Relaxed structures: amorphous Sb37P15Se26S22

A learned potential made each cell by melting and quenching, and DFT then relaxed it at 0 K.

A cell of the glass, with its volume free (15 P, 22 S, 37 Sb and 26 Se atoms), relaxed in r2SCAN+rVV10:
100
Lattice="14.0832 0 0 0 14.0832 0 0 0 14.0832" pbc="T T T"
Sb 9.559 3.592 0.096
Se 4.08 2.321 0.342
S 5.834 5.791 0.68
S 10.58 1.538 1.117
P 13.873 5.452 1.083
Se 10.615 7.222 1.052
Se 9.087 10.992 1.092
Sb 4.363 7.738 1.241
Sb 12.404 9.143 1.179
Sb 6.427 11.409 1.176
P 1.583 4.153 1.258
Sb 0.074 1.122 1.351
Sb 12.629 12.68 1.395
Sb 4.032 0.02 1.544
Se 0.447 7.549 1.462
Se 0.665 11.122 1.538
S 7.848 3.382 1.968
Sb 5.058 4.089 2.343
Sb 8.474 1.038 2.441
Sb 11.884 4.574 2.632
Se 2.737 5.389 2.745
P 1.819 0.126 2.854
Sb 7.85 6.598 3.058
P 7.238 9.182 3.225
P 9.181 10.304 3.234
Se 3.782 11.008 3.348
S 5.391 0.525 3.553
Sb 12.653 1.956 3.67
Se 12.339 12.257 4.035
Sb 12.089 9.549 4.138
Sb 1.229 11.778 4.06
S 12.726 6.208 4.228
Se 8.575 12.206 4.327
Sb 2.764 1.889 4.511
Se 5.82 5.914 4.451
S 0.532 9.16 4.534
Se 9.216 1.624 4.875
S 9.387 6.919 5.024
Sb 4.839 12.591 5.228
P 6.721 9.213 5.318
Sb 4.122 8.813 5.411
Se 0.369 2.479 5.513
Sb 6.725 2.739 5.576
S 2.875 13.912 5.973
S 1.6 6.143 6.217
P 8.174 7.864 6.449
Sb 13.329 5.477 6.514
Sb 7.73 11.282 6.695
Se 4.219 3.335 6.831
S 9.496 9.536 6.796
Sb 11.537 0.461 6.902
S 3.694 10.678 6.886
S 6.666 0.693 6.974
Sb 0.733 8.906 7.067
S 13.849 11.301 7.06
S 12.624 7.748 7.283
Sb 10.11 4.09 7.371
Se 7.55 4.34 7.532
Se 4.721 7.079 7.713
Se 10.496 12.346 7.809
Sb 4.6 1.212 8.238
S 10.308 1.883 8.493
Sb 2.613 5.586 8.48
P 1.098 1.132 8.689
P 13.262 0.033 8.856
P 13.599 11.938 9.042
Se 6.795 9.479 9.081
S 10.668 5.273 9.461
Sb 8.952 7.235 9.524
Se 0.242 3.036 9.611
Sb 4.155 8.783 9.613
P 1.658 12.082 9.692
Sb 11.167 9.22 9.78
S 7.665 13.203 9.833
Se 1.449 7.382 9.867
S 4.738 12.135 10.251
Sb 10.027 13.179 10.269
P 1.877 0.024 10.472
Se 5.546 2.158 10.475
Sb 7.177 4.176 10.624
S 4.851 5.27 10.943
Sb 12.599 1.638 11.079
Sb 6.939 11.235 11.126
Se 9.995 10.876 11.487
P 4.983 7.258 11.584
S 12.35 8.236 11.668
Sb 1.244 10.965 12.011
Sb 4.385 13.765 12.026
Se 8.478 7.274 12.079
P 0.532 0.466 12.212
Se 8.265 2.37 12.362
Se 13.32 12.677 12.399
Sb 10.899 6.465 12.613
Sb 2.14 4.662 12.86
Sb 2.772 7.524 12.902
P 13.612 5.21 12.991
S 12.651 3.35 13.167
S 2.851 12.211 13.333
Se 6.752 13.238 13.407
Se 5.735 9.418 13.749

A cell of the glass, with its volume free (15 P, 22 S, 37 Sb and 26 Se atoms), relaxed in r2SCAN+rVV10:
100
Lattice="14.0218 0 0 0 14.0218 0 0 0 14.0218" pbc="T T T"
Se 1.308 1.424 0.245
Se 8.41 11.65 0.522
Sb 10.511 5.398 0.576
S 2.962 10.97 0.803
Sb 7.409 0.394 0.904
S 5.94 2.64 1.003
Sb 13.731 9.835 1.048
S 12.736 6.267 1.294
Se 4.498 7.488 1.328
Sb 5.278 10.157 1.833
S 0.138 12.193 1.868
Sb 7.479 4.221 2.111
P 2.236 12.29 2.244
Se 11.328 2.515 2.347
Se 2.743 4.491 2.253
Se 11.41 9.631 2.253
Sb 13.794 3.495 2.447
S 7.78 9.027 2.693
Sb 3.284 1.965 2.828
Se 0.97 8.442 2.751
Se 5.946 12.64 3.042
Se 9.812 6.176 3.375
Sb 12.373 7.474 3.456
S 0.908 1.517 3.628
S 9.686 12.998 3.578
Se 8.062 2.421 3.866
Sb 5.725 6.21 3.868
S 4.253 9.6 4.041
Sb 12.017 13.767 4.062
Sb 2.861 6.064 4.343
Sb 2.169 10.8 4.438
P 7.25 8.396 4.517
Sb 10.408 3.434 4.633
S 13.482 4.595 4.716
S 4.306 2.39 4.989
Sb 10.421 10.634 5.185
P 6.357 12.16 5.186
Sb 8.448 13.742 5.636
P 7.416 10.238 5.684
Se 12.762 11.752 5.658
P 3.368 12.947 5.659
Sb 9.047 6.92 5.907
Se 11.352 1.277 6.028
Se 6.713 4.968 6.005
Sb 0.515 2.746 6.14
Sb 3.161 4.074 6.347
S 10.984 8.514 6.342
P 1.605 13.409 6.921
S 4.75 8.093 7.184
Sb 12.349 5.63 7.324
Se 0.414 7.129 7.34
Se 9.392 11.949 7.325
P 4.246 11.99 7.434
Se 6.303 1.538 7.567
S 1.777 10.051 7.678
P 2.591 1.081 8.001
S 9.253 3.709 8.028
Sb 6.366 9.797 8.01
Sb 6.037 6.24 8.202
S 13.488 3.716 8.313
S 7.994 7.775 8.333
Sb 13.499 9.371 8.384
P 2.242 11.915 8.497
Sb 8.619 1.502 8.844
Sb 4.801 0 9.008
Sb 12.899 0.241 9.185
Se 11.306 6.537 9.716
P 1.352 0.907 9.805
Se 2.915 7.349 9.81
P 2.546 4.039 9.935
S 13.294 12.026 10.11
Sb 10.496 4.027 10.43
S 9.996 9.676 10.439
Se 7.452 12.51 10.613
Sb 10.015 12.145 10.654
S 4.444 4.066 10.794
P 1.6 5.848 10.836
S 0.025 9.057 10.752
Se 4.129 10.895 10.818
P 1.228 2.689 11.085
P 2.401 13.717 11.276
Se 12.075 1.248 11.383
Sb 7.37 2.23 11.452
Se 8.201 4.692 11.474
Sb 13.12 6.855 11.67
Se 6.093 7.953 11.759
Sb 3.598 8.672 11.961
Sb 0.606 12.11 12.194
P 2.607 1.604 12.457
Sb 11.052 9.053 12.575
Se 12.069 4.377 12.72
Sb 6.236 11.469 12.708
S 1.943 5.81 12.88
Se 9.125 1.273 13.087
Sb 4.01 4.319 13.276
Sb 10.682 11.879 13.47
Sb 13.063 0.12 13.574
Se 9.27 7.548 13.629
S 5.466 13.683 13.55
Sb 6.162 6.317 13.76

A cell of the glass, with its volume free (15 P, 22 S, 37 Sb and 26 Se atoms), relaxed in r2SCAN+rVV10:
100
Lattice="14.1533 0 0 0 14.1533 0 0 0 14.1533" pbc="T T T"
Sb 10.407 5.133 0.168
Sb 2.012 2.797 0.436
Se 7.446 3.037 0.399
Sb 5.707 1.063 0.459
S 12.37 6.549 0.764
Se 2.7 8.638 0.947
Sb 9.73 8.896 0.887
Sb 13.823 9.231 0.936
Se 7.852 10.749 0.907
Sb 11.377 2.406 1.019
P 2.641 10.811 0.982
Se 11.565 10.668 1.299
S 0.761 11.422 1.576
S 4.062 2.311 1.826
Sb 9.097 12.866 1.766
Sb 5.145 5.434 1.86
Se 6.319 7.86 2.055
Se 4.122 11.897 2.179
Se 12.466 14.077 2.444
S 0.669 2.762 2.495
Se 6.743 13.9 2.491
Sb 9.036 5.28 2.8
S 2.936 5.77 2.857
Sb 0.802 0.314 2.959
Sb 12.66 6.041 3.223
Sb 5.701 10.034 3.379
P 9.091 1.665 3.863
S 10.462 6.99 3.859
Se 14.12 8.056 4.01
Se 10.35 3.536 4.239
P 9.511 11.941 4.151
Se 5.851 3.896 4.599
Sb 3.163 4.097 4.698
P 3.765 9.019 4.696
Se 13.28 11.793 4.864
Sb 5.478 1.354 4.999
Sb 10.675 14.092 5.075
P 7.616 12.525 5.187
Sb 12.276 9.447 5.339
Se 0.957 0.608 5.565
S 7.883 9.12 5.645
P 7.913 1.713 5.766
S 0.478 4.425 5.84
Sb 5.387 7.323 5.826
Sb 13.255 2.399 5.957
Se 3.454 10.854 6.016
P 7.371 10.816 6.599
P 8.506 13.942 6.622
Se 3.453 5.717 6.704
S 8.252 5.684 6.901
S 12.135 6.115 7.167
Sb 14.089 12.018 7.33
S 13.498 9.581 7.504
Sb 3.98 1.925 7.589
P 10.668 11.007 7.632
Se 10.383 2.628 7.772
Sb 9.875 7.335 7.81
Sb 5.082 10.791 8.031
S 13.93 2.079 8.345
Se 5.337 8.25 8.263
P 11.769 12.815 8.29
S 3.326 13.824 8.345
Sb 1.157 4.215 8.383
P 8.609 11.4 8.362
Se 6.365 2.101 8.609
Sb 1.758 8.152 8.573
Sb 8.495 4.292 8.904
P 13.195 5.75 8.872
P 10.911 9.671 9.426
P 8.703 9.531 9.532
Se 2.164 10.474 9.749
Sb 11.67 1.971 9.888
S 9.81 6.2 10.016
P 13.758 7.545 9.985
Sb 8.565 13.991 10.041
Se 3.066 6.524 10.222
S 6.171 5.084 10.528
Sb 11.988 11.757 10.663
S 0.485 0.028 10.822
Sb 3.008 14.023 10.812
Sb 12.067 4.646 10.937
Se 3.38 2.45 11.04
Sb 5.986 2.556 11.184
Se 0.482 3.857 11.181
S 9.238 2.188 11.287
Se 6.459 13.6 11.379
S 10.004 12.755 11.737
Sb 1.026 6.328 11.804
Se 5.792 8.685 11.874
Sb 7.936 10.278 11.951
Sb 2.414 9.356 12.19
Se 13.97 9.702 12.502
Sb 6.578 6.334 12.623
S 9.763 8.734 12.555
S 12.926 2.097 13.247
S 3.094 11.517 13.22
Sb 13.893 13.945 13.196
Se 4.237 5.632 13.545
Sb 9.169 1.286 13.617
S 1.967 0.378 14.104

A cell of the glass, with its volume free (15 P, 22 S, 37 Sb and 26 Se atoms), relaxed in r2SCAN+rVV10:
100
Lattice="14.1087 0 0 0 14.1087 0 0 0 14.1087" pbc="T T T"
Sb 1.318 2.045 0.19
Sb 4.845 9.227 0.216
Se 11.881 2.549 0.431
Se 11.487 7.077 0.383
S 2.776 10.728 0.637
Se 6.382 11.216 0.73
P 0.69 7.658 0.772
Sb 5.178 3.491 1.186
Sb 11.032 0.329 1.51
Sb 9.791 4.302 1.495
S 13.805 5.124 1.776
Se 13.433 10.399 1.754
Se 0.467 0.329 1.984
P 13.041 7.137 2.043
S 2.24 7.629 2.094
Se 7.928 6.259 2.272
Se 3.037 3.799 2.762
Sb 9.626 10.114 2.798
Se 8.551 2.425 2.887
S 8.792 12.456 2.877
Se 4.547 0.193 3.027
Sb 1.898 10.021 3.041
Sb 6.297 11.439 3.367
Sb 6.815 4.294 3.504
S 11.174 4.804 3.518
S 4.41 9.565 3.468
Sb 0.227 2.131 3.915
Sb 10.216 6.991 4.04
Se 7.573 9.305 4.154
Sb 2.488 13.054 4.259
Sb 4.123 2.188 4.598
S 12.362 1.096 4.921
Se 11.144 10.648 4.898
Sb 2.59 6.022 5.067
S 4.939 6.659 5.228
Sb 9.836 12.817 5.343
P 1.979 1.111 5.541
S 12.213 7.119 5.687
Se 1.832 8.615 5.844
S 0.099 12.185 5.94
Sb 4.34 9.369 5.97
Se 8.769 6.568 6.127
P 7.323 1.109 6.269
Se 3.855 12.083 6.266
S 7.791 11.819 6.509
S 0.049 4.553 6.59
P 9.402 1.761 6.823
S 3.101 4.382 6.92
Sb 11.71 4.491 6.979
Sb 13.371 0.238 7.076
Sb 10.652 7.955 7.412
P 6.874 13.429 7.459
P 6.452 2.521 7.743
Sb 5.034 5.661 7.825
P 11.156 13.052 7.77
P 8.469 3.561 7.851
Sb 1.223 11.223 7.935
Sb 0.787 3.097 8.418
Se 13.164 9.77 8.548
P 9.961 0.604 8.619
Se 3.705 7.651 8.679
Se 12.325 2.567 8.862
Se 11.605 6.101 9.016
P 8.067 13.772 9.27
S 0.48 13.12 9.389
Se 7.722 6.877 9.538
P 6.968 1.549 9.734
Sb 4.676 11.889 9.834
S 6.415 10.207 9.879
Se 9.774 10.19 9.866
Sb 11.945 11.628 9.897
P 8.58 3.047 10.014
S 3.228 0.983 10.113
Sb 1.118 7.218 10.079
S 4.684 4.312 10.204
Se 0.757 4.678 10.537
S 3.093 10.251 10.893
Sb 7.363 5.026 11.297
Sb 4.998 8.629 11.267
Sb 9.555 7.062 11.4
Sb 1.935 13.598 11.623
Sb 4.969 1.379 11.795
S 13.272 7.83 11.78
Sb 10.433 14.028 11.758
Se 0.067 1.253 12.121
Sb 10.656 2.804 12.062
S 2.615 7.126 12.131
Sb 8.683 10.916 12.141
Se 5.564 12.985 12.064
Sb 3.315 4.708 12.214
P 12.796 6.077 12.822
Se 8.082 8.483 13.029
Se 8.275 2.615 13.248
Sb 12.354 12.879 13.537
S 3.213 0.576 13.74
Sb 0.553 10.001 13.669
Se 10.824 10.74 13.678
Sb 8.594 0.122 14
S 5.005 5.544 13.977
P 0.58 5.631 14.031

A cell of the glass, with its volume free (15 P, 22 S, 37 Sb and 26 Se atoms), relaxed in r2SCAN+rVV10:
100
Lattice="14.2446 0 0 0 14.2446 0 0 0 14.2446" pbc="T T T"
Se 9.894 0.241 0.038
Sb 8.597 2.526 0.118
Sb 11.204 7.691 0.082
P 2.165 8.246 0.237
Se 7.208 11.818 0.297
S 7.105 7.926 0.503
S 13.381 1.98 1.04
Sb 5.027 6.927 1.444
Sb 4.751 11.652 1.362
S 2.399 4.461 1.609
Sb 0.564 6.87 1.818
Se 13.285 9.095 1.754
S 1.919 11.633 1.849
Se 12.905 12.727 2.046
Sb 8.568 13.224 2.002
Sb 8.936 5.616 2.065
Se 11.275 4.541 2.197
Sb 7.954 9.483 2.225
Se 6.823 0.774 2.521
Sb 11.804 0.766 2.546
S 2.113 0.809 2.578
Sb 0.548 2.669 2.967
S 5.659 9.338 3.165
Se 9.352 7.624 3.629
Sb 0.759 13.139 3.583
S 5.712 5.905 3.653
Sb 5.078 13.378 3.732
Se 2.295 7.692 3.787
Sb 7.531 3.92 4.026
Sb 12.044 9.289 4.093
Sb 3.467 5.139 4.606
Se 13.325 1.113 4.652
S 6.982 12.174 4.778
S 12.751 7.078 4.901
Se 9.799 2.522 5.248
Se 14.176 10.362 5.204
Se 3.352 11.115 5.204
Sb 5.664 10.217 5.539
S 5.021 3.213 5.627
S 10.446 12.979 5.781
Sb 0.593 7.954 5.852
Se 8.001 5.472 6.127
Se 0.478 4.372 6.187
Sb 2.835 1.628 6.373
Se 3.771 6.43 6.846
S 4.679 0.001 6.961
P 9.336 3.873 6.952
P 11.882 12.125 7.002
Sb 8.71 0.357 7.107
Sb 12.834 2.884 7.337
Se 0.891 0.032 7.357
Se 10.883 10.056 7.375
S 11.046 4.809 7.572
Sb 5.131 4.396 7.827
Sb 2.486 12.343 8.014
P 8.107 2.771 8.399
P 10.838 0.675 8.546
S 3.194 2.802 8.552
Sb 1.065 5.11 8.672
S 13.518 6.8 8.883
Se 4.937 10.488 8.924
Sb 7.303 9.338 8.954
Se 0.434 11.032 9.041
S 6.471 7.04 9.122
P 11.362 12.886 9.08
Se 7.391 13.295 9.194
Sb 5.113 0.789 9.258
S 13.883 3.249 9.524
Sb 11.858 9.379 9.687
Se 10.077 7.53 9.847
Sb 13.696 13.164 10.225
P 9.144 3.149 10.264
Se 3.32 13.544 10.422
Sb 11.823 5.723 10.528
P 10.186 1.189 10.56
S 4.422 4.995 10.698
P 3.602 8.459 11.185
Sb 5.435 11.6 11.268
Sb 5.79 6.989 11.498
Se 7.407 9.669 11.508
Sb 10.45 11.18 11.572
Sb 8.312 13.892 11.644
Se 11.977 1.361 11.728
P 0.359 8.387 11.682
Sb 7.209 2.411 11.843
Sb 2.214 4.845 11.848
Se 12.866 11.823 12.344
P 2.03 11.051 12.412
P 13.02 7.026 12.506
P 2.164 7.348 12.465
P 3.96 10.039 12.726
Se 9.846 5.762 12.82
P 0.686 9.676 13.502
S 13.895 5.483 13.552
S 10.213 9.811 13.722
Sb 11.193 3.766 13.893
Sb 3.686 3.541 14.065
Sb 1.822 13.058 14.086
S 4.207 13.585 14.075
S 5.664 4.997 14.21

A cell of the glass, with its volume free (15 P, 22 S, 37 Sb and 26 Se atoms), relaxed in r2SCAN+rVV10:
100
Lattice="14.0176 0 0 0 14.0176 0 0 0 14.0176" pbc="T T T"
S 10.366 10.862 0.023
S 5.084 0.842 0.128
S 1.372 8.158 0.141
Sb 0.703 5.78 0.193
P 5.352 8.145 0.393
S 13.599 2.213 0.604
P 7.281 9.255 0.596
Sb 12.488 0.003 0.785
P 8.319 7.384 1.341
S 8.08 1.04 1.554
S 5.826 11.944 1.907
Sb 1.768 13.218 1.885
Se 6.276 4.313 1.955
Se 12.943 10.503 2.139
S 10.151 3.826 2.197
P 2.679 10.839 2.202
Sb 8.241 12.652 2.204
Sb 4.618 0.117 2.463
Sb 3.804 4.905 2.492
Se 4.527 8.237 2.481
Sb 0.961 8.963 2.638
S 3.038 2.595 2.812
Se 0.33 5.467 2.825
Sb 10.464 7.974 2.75
Se 11.293 0.041 3.097
Sb 9.34 1.893 3.461
Sb 7.076 6.262 3.469
Sb 0.697 2.91 3.68
S 8.798 9.562 3.72
Sb 9.77 5.396 4.14
Sb 5.644 10.102 4.111
P 3.414 11.388 4.178
Se 7.937 13.067 4.75
Sb 10.028 11.067 5.298
Se 0.662 13.729 5.317
Se 11.932 2.866 5.452
Se 0.726 9.38 5.61
P 6.469 2.605 5.74
Se 5.558 4.716 5.712
S 4.233 8.455 5.685
P 2.809 9.927 5.726
Sb 1.751 5.924 5.822
Sb 12.223 0.327 5.944
S 1.615 3.463 5.944
Se 13.239 6.235 6.198
Se 4.169 0.208 6.31
Se 11.39 8.907 6.266
S 8.019 7.249 6.394
Sb 5.457 12.005 6.742
P 8.395 3.056 6.752
S 8.604 10.829 7.292
P 8.683 0.961 7.519
P 5.259 1.835 7.48
Sb 12.896 4.106 7.604
Se 3.149 10.927 7.717
Sb 6.444 6.062 7.925
Sb 9.48 8.548 7.923
Sb 1.245 13.362 7.939
S 13.18 0.87 8.292
Se 10.773 5.49 8.332
Se 2.444 6.536 8.343
S 13.623 11.58 8.445
P 7.389 3.769 8.55
P 6.856 1.018 8.81
Sb 11.62 13.072 9.087
S 2.236 2.525 9.2
Se 10.061 1.462 9.261
Sb 13.963 8.611 9.275
Sb 6.506 12.564 9.369
Sb 9.32 4.181 10.15
S 5.085 8.529 10.188
Sb 2.252 4.768 10.282
S 4.722 4.808 10.341
S 8.179 6.464 10.44
Se 11.621 9.304 10.522
Se 4.216 13.206 10.465
S 13.833 6.576 10.735
Se 1.533 9.984 10.849
Sb 0.896 1.301 10.895
Sb 4.995 2.442 11.031
S 13.232 3.172 11.005
Sb 11.478 6.83 11.395
P 5.759 9.916 11.606
Se 12.24 13.306 11.632
Sb 2.994 8.034 11.652
Sb 9.136 11.088 11.913
Se 7.172 3.258 12.39
Sb 6.73 5.857 12.384
P 7.624 9.031 12.45
Se 7.627 13.031 12.749
Sb 10.414 0.775 12.841
Sb 4.9 12.566 12.968
Sb 11.959 3.289 13.089
Sb 2.701 1.921 13.176
P 4.243 9.648 13.242
Se 2.027 13.183 13.309
Sb 12.658 9.922 13.569
S 8.832 6.08 13.848
Se 3.246 5.052 13.945
Se 11.916 7.431 13.962
